Relaxed surfaces of CuCoO2 (R-3m)

Miller indices refer to the conventional cell with roughly a = 2.8 Å, c = 16.9 Å. A slab's termination, or an adsorbate's site, needn't be the most stable one. Unless it was free, the lattice is the bulk crystal's, which may come from another functional.

A (01-12) slab with OH added as an adsorbate (Co8Cu8HO17, net moment 1 μB), relaxed in r2SCAN with the first 10 atoms held:
34
Lattice="5.6649 0 0 0 5.8587 0 0 0 22.2333" pbc="T T F"
O 0 2.78 5.914
O 2.832 2.78 5.914
Co 1.415 1.696 6.397
Co 4.247 1.696 6.397
Cu 2.832 4.512 6.44
Cu 5.664 4.512 6.44
O 2.83 0.453 6.812
O 5.663 0.453 6.812
O 1.414 2.042 8.206
O 4.247 2.042 8.206
Cu 1.414 3.832 8.65
Cu 4.25 3.833 8.645
Co 2.83 0.883 8.685
Co 5.662 0.883 8.684
O 1.414 5.584 9.202
O 4.248 5.585 9.199
O 2.827 1.355 10.53
O 5.661 1.352 10.53
Co 4.251 0.194 11.047
Co 1.407 0.195 11.052
Cu 2.836 3.115 11.073
Cu 5.648 3.119 11.054
O 2.827 4.904 11.538
O 5.661 4.889 11.558
O 1.421 0.673 12.898
O 4.248 0.661 12.882
Cu 1.393 2.479 13.274
Cu 4.259 2.465 13.274
Co 2.834 5.29 13.336
Co 0.003 5.347 13.466
O 1.42 4.202 13.811
O 4.23 4.188 13.824
O 5.622 0.223 15.096
H 5.457 5.388 15.747

A (01-12) slab with OH added as an adsorbate (Co8Cu8HO17, net moment 1 μB), relaxed in r2SCAN with the first 10 atoms held:
34
Lattice="5.6649 0 0 0 5.8587 0 0 0 22.2333" pbc="T T F"
O 0 2.78 5.914
O 2.832 2.78 5.914
Co 1.415 1.696 6.397
Co 4.247 1.696 6.397
Cu 2.832 4.512 6.44
Cu 5.664 4.512 6.44
O 2.83 0.453 6.812
O 5.663 0.453 6.812
O 1.414 2.042 8.206
O 4.247 2.042 8.206
Co 2.83 0.881 8.687
Co 5.663 0.883 8.687
Cu 1.41 3.825 8.675
Cu 4.249 3.825 8.672
O 1.41 5.584 9.205
O 4.249 5.584 9.199
O 2.831 1.348 10.53
O 5.664 1.351 10.536
Co 4.252 0.189 11.047
Cu 2.834 3.111 11.042
Cu 5.65 3.121 11.045
Co 1.411 0.19 11.054
O 2.833 4.891 11.509
O 5.659 4.888 11.563
O 4.254 0.645 12.894
O 1.433 0.657 12.91
Cu 4.264 2.448 13.32
Cu 1.393 2.454 13.285
Co 2.846 5.273 13.349
Co 0.017 5.33 13.475
O 1.411 4.186 13.78
O 4.229 4.18 13.875
O 5.654 0.216 15.094
H 5.162 5.481 15.679

A (01-12) slab with O added as an adsorbate (Co8Cu8O17), relaxed in r2SCAN with the first 10 atoms held:
33
Lattice="5.6649 0 0 0 5.8587 0 0 0 22.2333" pbc="T T F"
O 0 2.78 5.914
O 2.832 2.78 5.914
Co 1.415 1.696 6.397
Co 4.247 1.696 6.397
Cu 2.832 4.512 6.44
Cu 5.664 4.512 6.44
O 2.83 0.453 6.812
O 5.663 0.453 6.812
O 1.414 2.042 8.206
O 4.247 2.042 8.206
Cu 1.416 3.831 8.645
Cu 4.247 3.833 8.645
Co 2.83 0.883 8.685
Co 5.663 0.881 8.683
O 1.416 5.583 9.195
O 4.244 5.586 9.2
O 0.002 1.342 10.532
O 2.828 1.346 10.536
Co 1.417 0.181 11.044
Co 4.25 0.188 11.047
Cu 5.651 3.105 11.043
Cu 2.842 3.102 11.071
O 2.836 4.881 11.549
O 5.65 4.885 11.507
O 1.438 0.604 12.901
O 4.281 0.619 12.931
Cu 4.269 2.422 13.293
Cu 1.4 2.351 13.408
Co 0.039 5.239 13.363
Co 2.882 5.267 13.361
O 4.257 4.14 13.826
O 1.464 4.157 13.87
O 0.989 4.877 15.021

A (01-12) slab with O added as an adsorbate (Co8Cu8O17), relaxed in r2SCAN with the first 10 atoms held:
33
Lattice="5.6649 0 0 0 5.8587 0 0 0 22.2333" pbc="T T F"
O 0 2.78 5.914
O 2.832 2.78 5.914
Co 1.415 1.696 6.397
Co 4.247 1.696 6.397
Cu 2.832 4.512 6.44
Cu 5.664 4.512 6.44
O 2.83 0.453 6.812
O 5.663 0.453 6.812
O 1.414 2.042 8.206
O 4.247 2.042 8.206
Cu 1.411 3.83 8.65
Co 2.829 0.882 8.685
Co 5.661 0.884 8.685
Cu 4.253 3.829 8.656
O 1.413 5.583 9.19
O 4.248 5.584 9.196
O 2.824 1.347 10.531
O 5.657 1.352 10.534
Co 1.403 0.182 11.041
Co 4.247 0.186 11.051
Cu 0.005 3.123 11.065
Cu 2.821 3.1 11.079
O 2.823 4.884 11.534
O 0.003 4.897 11.552
O 4.211 0.647 12.88
O 1.427 0.651 12.855
Co 2.818 5.261 13.341
Cu 1.358 2.444 13.358
Cu 4.316 2.418 13.406
Co 5.649 5.357 13.532
O 4.258 4.195 13.789
O 1.423 4.193 13.894
O 0.046 0.479 14.865

A (01-12) slab with O added as an adsorbate (Co8Cu8O17, net moment 2 μB), relaxed in r2SCAN with the first 10 atoms held:
33
Lattice="5.6649 0 0 0 5.8587 0 0 0 22.2333" pbc="T T F"
O 0 2.78 5.914
O 2.832 2.78 5.914
Co 1.415 1.696 6.397
Co 4.247 1.696 6.397
Cu 2.832 4.512 6.44
Cu 5.664 4.512 6.44
O 2.83 0.453 6.812
O 5.663 0.453 6.812
O 1.414 2.042 8.206
O 4.247 2.042 8.206
Co 2.83 0.883 8.685
Co 5.662 0.884 8.684
Cu 1.41 3.831 8.657
Cu 4.251 3.831 8.657
O 1.411 5.587 9.203
O 4.247 5.586 9.201
O 2.83 1.355 10.528
O 5.661 1.358 10.533
Co 4.252 0.195 11.049
Cu 5.661 3.136 11.036
Co 1.404 0.196 11.051
Cu 2.828 3.117 11.058
O 2.828 4.902 11.529
O 5.661 4.899 11.572
O 1.424 0.662 12.892
O 4.232 0.663 12.891
Cu 1.385 2.459 13.279
Cu 4.268 2.459 13.277
Co 2.827 5.273 13.328
Co 5.66 5.355 13.54
O 1.436 4.178 13.813
O 4.218 4.179 13.812
O 5.657 0.176 15.006

A (01-12) slab with O2H added as an adsorbate (Co8Cu8HO18, net moment 1 μB), relaxed in r2SCAN with the first 10 atoms held:
35
Lattice="5.6649 0 0 0 5.8587 0 0 0 22.2333" pbc="T T F"
O 0 2.78 5.914
O 2.832 2.78 5.914
Co 1.415 1.696 6.397
Co 4.247 1.696 6.397
Cu 2.832 4.512 6.44
Cu 5.664 4.512 6.44
O 2.83 0.453 6.812
O 5.663 0.453 6.812
O 1.414 2.042 8.206
O 4.247 2.042 8.206
Cu 4.249 3.832 8.64
Co 2.829 0.884 8.686
Co 5.664 0.882 8.684
Cu 1.414 3.834 8.662
O 1.416 5.588 9.219
O 4.246 5.581 9.188
O 2.832 1.361 10.531
O 5.654 1.357 10.525
Co 4.248 0.18 11.032
Co 1.41 0.216 11.075
Cu 0.011 3.126 11.051
Cu 2.81 3.123 11.071
O 0.026 4.9 11.551
O 2.795 4.904 11.564
O 4.262 0.643 12.822
O 1.425 0.716 12.956
Cu 4.275 2.435 13.184
Cu 1.398 2.534 13.318
Co 2.878 5.333 13.399
Co 5.636 5.343 13.461
O 4.249 4.126 13.741
O 1.409 4.255 13.898
O 5.143 0.227 15.101
O 3.691 0.096 15.27
H 3.648 5.124 15.766

A (01-12) slab with O2H added as an adsorbate (Co8Cu8HO18, net moment 1 μB), relaxed in r2SCAN with the first 10 atoms held:
35
Lattice="5.6649 0 0 0 5.8587 0 0 0 22.2333" pbc="T T F"
O 0 2.78 5.914
O 2.832 2.78 5.914
Co 1.415 1.696 6.397
Co 4.247 1.696 6.397
Cu 2.832 4.512 6.44
Cu 5.664 4.512 6.44
O 2.83 0.453 6.812
O 5.663 0.453 6.812
O 1.414 2.042 8.206
O 4.247 2.042 8.206
Co 2.832 0.882 8.687
Co 5.662 0.884 8.688
Cu 1.415 3.826 8.658
Cu 4.245 3.828 8.682
O 1.413 5.58 9.189
O 4.249 5.587 9.223
O 0.002 1.36 10.533
O 2.824 1.356 10.527
Co 1.417 0.179 11.033
Co 4.244 0.217 11.078
Cu 2.848 3.127 11.051
Cu 5.645 3.124 11.07
O 2.862 4.899 11.557
O 5.628 4.904 11.569
O 1.432 0.646 12.821
O 4.26 0.72 12.961
Cu 1.451 2.44 13.181
Cu 4.23 2.539 13.323
Co 0.05 5.336 13.403
Co 2.804 5.347 13.461
O 1.421 4.129 13.739
O 4.245 4.259 13.906
O 2.3 0.228 15.107
O 0.84 0.106 15.255
H 0.785 5.158 15.79

A (01-12) slab with O2H added as an adsorbate (Co8Cu8HO18, net moment 1 μB), relaxed in r2SCAN with the first 10 atoms held:
35
Lattice="5.6649 0 0 0 5.8587 0 0 0 22.2333" pbc="T T F"
O 0 2.78 5.914
O 2.832 2.78 5.914
Co 1.415 1.696 6.397
Co 4.247 1.696 6.397
Cu 2.832 4.512 6.44
Cu 5.664 4.512 6.44
O 2.83 0.453 6.812
O 5.663 0.453 6.812
O 1.414 2.042 8.206
O 4.247 2.042 8.206
Cu 1.414 3.831 8.649
Co 2.83 0.883 8.685
Co 5.661 0.883 8.685
Cu 4.25 3.832 8.653
O 1.413 5.583 9.196
O 4.248 5.585 9.205
O 2.825 1.353 10.528
O 5.662 1.354 10.53
Co 1.408 0.189 11.042
Co 4.248 0.2 11.055
Cu 2.838 3.112 11.071
Cu 5.659 3.124 11.058
O 2.834 4.899 11.539
O 5.653 4.901 11.567
O 1.413 0.648 12.876
O 4.237 0.666 12.912
Cu 1.411 2.452 13.241
Cu 4.268 2.467 13.279
Co 2.823 5.283 13.341
Co 0.011 5.327 13.456
O 1.436 4.162 13.803
O 4.241 4.193 13.811
O 0.025 0.215 15.074
O 1.345 0.308 15.599
H 1.308 1.185 16.011

A (01-12) slab with O2H added as an adsorbate (Co8Cu8HO18, net moment 1 μB), relaxed in r2SCAN with the first 10 atoms held:
35
Lattice="5.6649 0 0 0 5.8587 0 0 0 22.2333" pbc="T T F"
O 0 2.78 5.914
O 2.832 2.78 5.914
Co 1.415 1.696 6.397
Co 4.247 1.696 6.397
Cu 2.832 4.512 6.44
Cu 5.664 4.512 6.44
O 2.83 0.453 6.812
O 5.663 0.453 6.812
O 1.414 2.042 8.206
O 4.247 2.042 8.206
Co 2.832 0.884 8.689
Co 5.661 0.885 8.69
Cu 1.414 3.824 8.669
Cu 4.245 3.826 8.693
O 1.412 5.582 9.186
O 4.246 5.589 9.223
O 0.004 1.36 10.53
O 2.824 1.358 10.527
Co 1.416 0.178 11.031
Cu 2.842 3.133 11.036
Co 4.244 0.217 11.078
Cu 5.645 3.128 11.056
O 2.86 4.901 11.558
O 5.629 4.905 11.565
O 1.423 0.637 12.822
O 4.255 0.711 12.965
Cu 1.439 2.427 13.2
Cu 4.235 2.523 13.334
Co 0.047 5.331 13.41
Co 2.798 5.34 13.457
O 1.415 4.121 13.744
O 4.242 4.253 13.888
O 2.316 0.237 15.097
O 0.865 0.084 15.275
H 0.838 5.094 15.748
